Relaxed structures from a DFT study of one Ti atom on free-standing pristine monolayer 1T-PtSe2

They can include metastable forms and reference structures, such as a clean host or a free molecule. Learned potentials proposed many of the starting structures, and made any amorphous part.

A slab (Pt16Se32Ti, net moment 2 μB), relaxed in r2SCAN+rVV10:
49
Lattice="14.737 0 0 -7.3685 12.7626 0 0 0 17" pbc="T T F"
Se 11.715 2.822 6.781
Se 2.492 12.372 6.782
Se 8.187 2.717 6.898
Se -0.899 5.83 7.039
Se 10.1 5.881 6.977
Se 0.948 9.03 7.039
Se -0.964 12.242 6.977
Se 4.463 2.671 7.081
Se 2.737 5.864 7.095
Se 6.365 5.965 7.081
Se -2.736 9.024 7.062
Se 0.864 2.569 7.218
Se 8.322 9.037 7.155
Se 4.654 9.133 7.218
Se -4.587 12.203 7.155
Se 6.501 12.199 7.256
Pt 9.99 1.676 8.181
Pt 6.399 1.622 8.287
Pt 8.242 4.814 8.287
Pt 11.945 4.788 8.304
Pt 0.905 11.19 8.304
Pt 13.655 1.673 8.369
Pt 0.905 4.773 8.418
Pt 4.567 4.807 8.405
Pt -4.557 7.937 8.404
Pt -0.888 7.957 8.371
Pt 2.766 7.995 8.418
Pt -2.706 11.144 8.404
Pt 4.456 11.267 8.37
Pt 2.759 1.555 8.525
Pt 6.48 7.999 8.526
Pt -6.198 11.022 8.616
Se 8.235 0.571 9.587
Se 10.069 3.749 9.587
Se 4.698 0.509 9.735
Se 11.721 0.677 9.748
Se -1.008 3.737 9.682
Se 6.439 3.726 9.656
Se 8.355 6.843 9.735
Se -2.712 6.863 9.703
Se 0.925 6.91 9.719
Se -0.853 10.083 9.703
Se 2.706 10.17 9.682
Ti 6.464 12.221 9.722
Se 2.748 3.731 9.776
Se 4.589 6.92 9.776
Se -4.359 9.961 9.861
Se 1.432 0.201 10.219
Se 6.988 9.825 10.219

A slab (Pt16Se32Ti), relaxed in r2SCAN+rVV10:
49
Lattice="14.737 0 0 -7.3685 12.7626 0 0 0 17" pbc="T T F"
Se 6.449 5.853 6.435
Se 10.073 5.904 6.433
Se 8.306 8.965 6.433
Se 4.606 2.646 6.475
Se 0.946 2.675 6.495
Se 8.28 2.651 6.472
Se 11.957 2.666 6.49
Se -0.919 5.835 6.511
Se 2.75 5.86 6.476
Se -2.76 9.044 6.509
Se 0.912 9.049 6.504
Se 4.592 9.04 6.473
Se -4.619 12.243 6.511
Se -0.92 12.222 6.504
Se 2.773 12.239 6.518
Se 6.443 12.216 6.49
Pt -0.915 1.601 7.782
Pt 2.779 1.626 7.835
Pt 6.447 1.596 7.814
Pt 10.109 1.63 7.828
Pt 0.953 4.787 7.835
Pt 4.595 4.782 7.782
Pt 8.284 4.788 7.78
Pt 11.928 4.792 7.793
Pt -4.607 7.978 7.82
Pt -0.923 7.974 7.833
Pt 2.761 7.98 7.814
Pt 6.445 7.974 7.78
Pt 4.622 11.134 7.828
Pt 8.27 11.128 7.793
Pt -2.769 11.17 7.833
Pt 0.921 11.169 7.837
Se 6.443 3.738 9.112
Se 10.108 3.754 9.134
Se -2.778 6.905 9.143
Se 4.614 6.904 9.112
Se 8.27 6.904 9.111
Se -4.622 10.098 9.142
Se 6.461 10.07 9.134
Se 4.612 0.542 9.152
Se 8.279 0.544 9.156
Se 11.985 0.541 9.225
Se 2.776 3.732 9.173
Se 0.931 6.917 9.152
Se -0.925 10.104 9.161
Se 2.767 10.092 9.156
Se 0.93 0.57 9.258
Se -0.885 3.713 9.258
Ti -0.911 1.603 10.567

A slab (Pt16Se32Ti), relaxed in r2SCAN+rVV10:
49
Lattice="14.737 0 0 -7.3685 12.7626 0 0 0 17" pbc="T T F"
Se 8.287 8.721 6.646
Se 8.288 2.655 6.939
Se 6.445 5.787 6.886
Se 10.13 5.786 6.885
Se -2.761 9.08 6.922
Se 4.599 9.08 6.922
Se 4.551 2.651 7.014
Se 12.023 2.651 7.014
Se -0.905 5.871 6.992
Se 2.743 5.871 6.992
Se 0.919 9.076 6.962
Se -0.928 12.257 6.975
Se 2.767 12.257 6.975
Se -4.633 12.351 7.012
Se 6.472 12.351 7.012
Se 0.919 2.665 7.142
Pt 8.288 11.022 7.955
Pt 8.288 4.763 8.246
Pt 6.457 7.945 8.182
Pt 10.117 7.945 8.182
Pt 6.434 1.614 8.302
Pt 10.141 1.614 8.302
Pt -2.77 4.822 8.289
Pt 4.608 4.822 8.289
Pt -0.928 8.018 8.284
Pt 2.766 8.018 8.284
Pt -2.778 11.203 8.291
Pt 0.919 11.198 8.295
Pt 4.617 11.202 8.291
Pt 0.919 4.835 8.37
Pt -0.94 1.646 8.466
Pt 2.778 1.646 8.466
Se 8.287 6.918 9.516
Se 8.288 0.572 9.614
Se 6.451 3.75 9.611
Se 10.124 3.75 9.611
Se -2.792 6.956 9.586
Se 0.919 6.989 9.638
Se 4.63 6.956 9.586
Se -4.628 10.118 9.615
Se -0.933 10.138 9.606
Se 2.771 10.138 9.606
Se 6.467 10.118 9.614
Se 4.631 0.519 9.696
Se 11.944 0.519 9.695
Se -0.98 3.847 9.705
Se 2.818 3.848 9.705
Ti -6.45 11.754 10.157
Se 0.919 1.335 10.354

A slab (Pt16Se32Ti, net moment 2 μB), relaxed in r2SCAN+rVV10:
49
Lattice="14.737 0 0 -7.3685 12.7626 0 0 0 17" pbc="T T F"
Pt -0.923 2.119 6.816
Se 1.349 2.816 6.979
Se 11.541 2.816 6.978
Se 6.445 12.142 7.238
Se 4.626 2.632 7.323
Se 8.264 2.633 7.323
Se -0.923 5.788 7.265
Se 2.78 5.877 7.305
Se 6.445 5.875 7.304
Se 10.11 5.877 7.305
Se -2.772 9.021 7.329
Se 0.925 9.021 7.329
Se -4.606 12.2 7.347
Se -0.923 12.208 7.348
Se 2.759 12.2 7.346
Se 4.605 9.091 7.375
Se 8.286 9.091 7.375
Pt 2.805 1.584 8.624
Pt 10.085 1.584 8.623
Pt 0.946 4.742 8.566
Pt 11.945 4.742 8.566
Pt 4.613 4.785 8.626
Pt 8.277 4.785 8.626
Pt -0.923 7.931 8.624
Pt 6.445 1.576 8.672
Pt 2.766 7.971 8.663
Pt 6.445 7.985 8.669
Pt 10.124 7.971 8.663
Pt -2.761 11.139 8.669
Pt 0.915 11.139 8.669
Pt -6.446 11.176 8.714
Pt 4.6 11.176 8.714
Ti 13.815 1.143 9.006
Se -0.923 3.636 9.878
Se 2.77 3.716 9.932
Se 10.121 3.716 9.932
Se -2.745 6.847 9.948
Se 0.898 6.847 9.948
Se 4.611 0.501 10.01
Se 8.28 0.501 10.01
Se 6.445 3.721 9.969
Se 4.609 6.895 9.974
Se 8.282 6.896 9.975
Se -4.585 10.084 10.024
Se -0.923 10.052 9.98
Se 2.739 10.084 10.024
Se 6.445 10.098 10.034
Se 1.115 0.496 10.184
Se 11.777 0.497 10.182

A slab (Pt16Se32Ti, net moment 2 μB), relaxed in r2SCAN+rVV10:
49
Lattice="14.737 0 0 -7.3685 12.7626 0 0 0 17" pbc="T T F"
Se 11.844 2.81 6.814
Se 6.512 12.048 6.817
Se 4.535 2.644 7.048
Se 8.259 2.669 6.973
Se 2.713 5.799 7.048
Se 6.399 5.824 7.016
Se 10.098 5.841 6.986
Se -2.768 9.039 7.027
Se 0.9 9.036 7.022
Se 4.597 9.012 6.973
Se 8.263 9.018 6.986
Se -0.937 12.217 7.022
Se 2.755 12.228 6.962
Se 0.842 2.615 7.12
Se -0.935 5.854 7.064
Se -4.61 12.219 7.065
Ti 13.421 1.372 8
Pt 6.442 1.588 8.333
Pt 10.135 1.603 8.283
Pt 8.26 4.775 8.327
Pt 2.753 7.979 8.333
Pt 6.422 7.96 8.327
Pt 10.111 7.967 8.324
Pt 0.925 11.172 8.328
Pt 4.611 11.169 8.283
Pt 2.735 1.55 8.431
Pt 0.866 4.787 8.43
Pt 4.563 4.763 8.372
Pt 11.938 4.819 8.373
Pt -0.93 7.985 8.37
Pt 8.299 11.123 8.374
Pt -2.762 11.158 8.37
Se 8.331 0.556 9.621
Se 8.267 6.902 9.649
Se 2.803 10.131 9.622
Se 4.636 0.529 9.691
Se 2.707 3.692 9.731
Se 6.431 3.708 9.668
Se 10.101 3.709 9.65
Se -2.801 6.92 9.673
Se 0.932 6.944 9.691
Se 4.582 6.909 9.668
Se -4.619 10.07 9.674
Se -0.903 10.116 9.692
Se 6.419 10.087 9.651
Se 11.889 0.485 9.761
Se 1.271 0.236 10.019
Se -1.004 4.176 10.017
Pt -0.462 1.862 10.186

A slab (Pt16Se32Ti, net moment 2 μB), relaxed in r2SCAN+rVV10:
49
Lattice="14.737 0 0 -7.3685 12.7626 0 0 0 17" pbc="T T F"
Se 8.288 8.707 6.996
Pt 8.286 11.169 6.952
Se -4.318 12.399 6.997
Se 6.155 12.4 6.993
Se 0.92 2.644 7.24
Se 4.582 2.657 7.233
Se 8.287 2.66 7.191
Se 11.993 2.657 7.231
Se -0.924 5.85 7.23
Se 2.764 5.85 7.23
Se 6.438 5.871 7.233
Se 10.138 5.871 7.232
Se -2.778 9.049 7.24
Se 0.92 9.044 7.23
Se 4.618 9.049 7.24
Se -0.936 12.216 7.232
Se 2.775 12.215 7.232
Pt 6.448 1.598 8.534
Pt 10.127 1.598 8.533
Pt 8.288 4.784 8.534
Pt 2.778 1.605 8.558
Pt 13.797 1.605 8.556
Pt 0.92 4.79 8.558
Pt 4.606 4.786 8.552
Pt 11.969 4.786 8.551
Pt -0.92 7.977 8.558
Pt 2.759 7.977 8.558
Pt 6.447 7.96 8.558
Pt 10.129 7.959 8.557
Pt -2.749 11.179 8.558
Pt 0.92 11.172 8.551
Pt 4.589 11.179 8.556
Ti -6.448 11.168 9.197
Se 4.622 0.544 9.882
Se 8.288 0.542 9.862
Se 11.954 0.544 9.88
Se -0.916 3.737 9.902
Se 2.755 3.737 9.903
Se 6.454 3.719 9.863
Se 10.122 3.719 9.862
Se -2.749 6.913 9.902
Se 0.92 6.914 9.877
Se 4.589 6.914 9.903
Se 8.288 6.893 9.882
Se -0.914 10.092 9.902
Se 2.754 10.093 9.902
Se 0.919 0.705 10.048
Se -4.457 10.018 10.048
Se 6.297 10.02 10.047

A slab (Pt16Se32Ti), relaxed in r2SCAN+rVV10:
49
Lattice="14.737 0 0 -7.3685 12.7626 0 0 0 17" pbc="T T F"
Se -4.301 12.419 6.646
Se 0.911 2.672 6.922
Se 4.687 2.719 6.885
Se 8.32 2.69 6.939
Se -2.768 9.045 6.922
Se -0.84 12.291 6.886
Se 11.981 2.67 6.975
Se -0.925 5.86 6.963
Se 2.762 5.883 6.992
Se 6.456 5.927 7.014
Se 10.134 5.87 6.975
Se 0.939 9.042 6.992
Se 8.199 9.031 7.012
Se 2.823 12.219 7.014
Se 6.383 12.176 7.012
Se 4.627 9.066 7.142
Pt -6.295 11.268 7.955
Pt 2.824 1.629 8.182
Pt 6.495 1.636 8.246
Pt -2.715 11.222 8.182
Pt -0.918 1.595 8.291
Pt 10.148 1.605 8.302
Pt -2.763 4.799 8.295
Pt 0.915 4.79 8.284
Pt 4.604 4.793 8.289
Pt 8.295 4.815 8.302
Pt -4.615 7.999 8.291
Pt -0.932 7.989 8.284
Pt 0.915 11.182 8.289
Pt 2.748 7.981 8.37
Pt 6.439 7.965 8.466
Pt 4.58 11.185 8.466
Se 4.628 0.558 9.516
Se 0.946 0.535 9.614
Se 8.29 0.551 9.611
Se -0.919 3.725 9.606
Se 2.766 3.706 9.586
Se 6.453 3.732 9.611
Se 10.124 3.731 9.614
Se -2.771 6.933 9.606
Se 0.883 6.904 9.638
Se -4.601 10.143 9.614
Se -0.945 10.134 9.586
Se 11.998 0.591 9.695
Se 4.553 6.83 9.705
Se 8.342 6.924 9.696
Se 2.654 10.119 9.705
Ti 7.809 10.903 10.157
Se 5.779 9.731 10.354
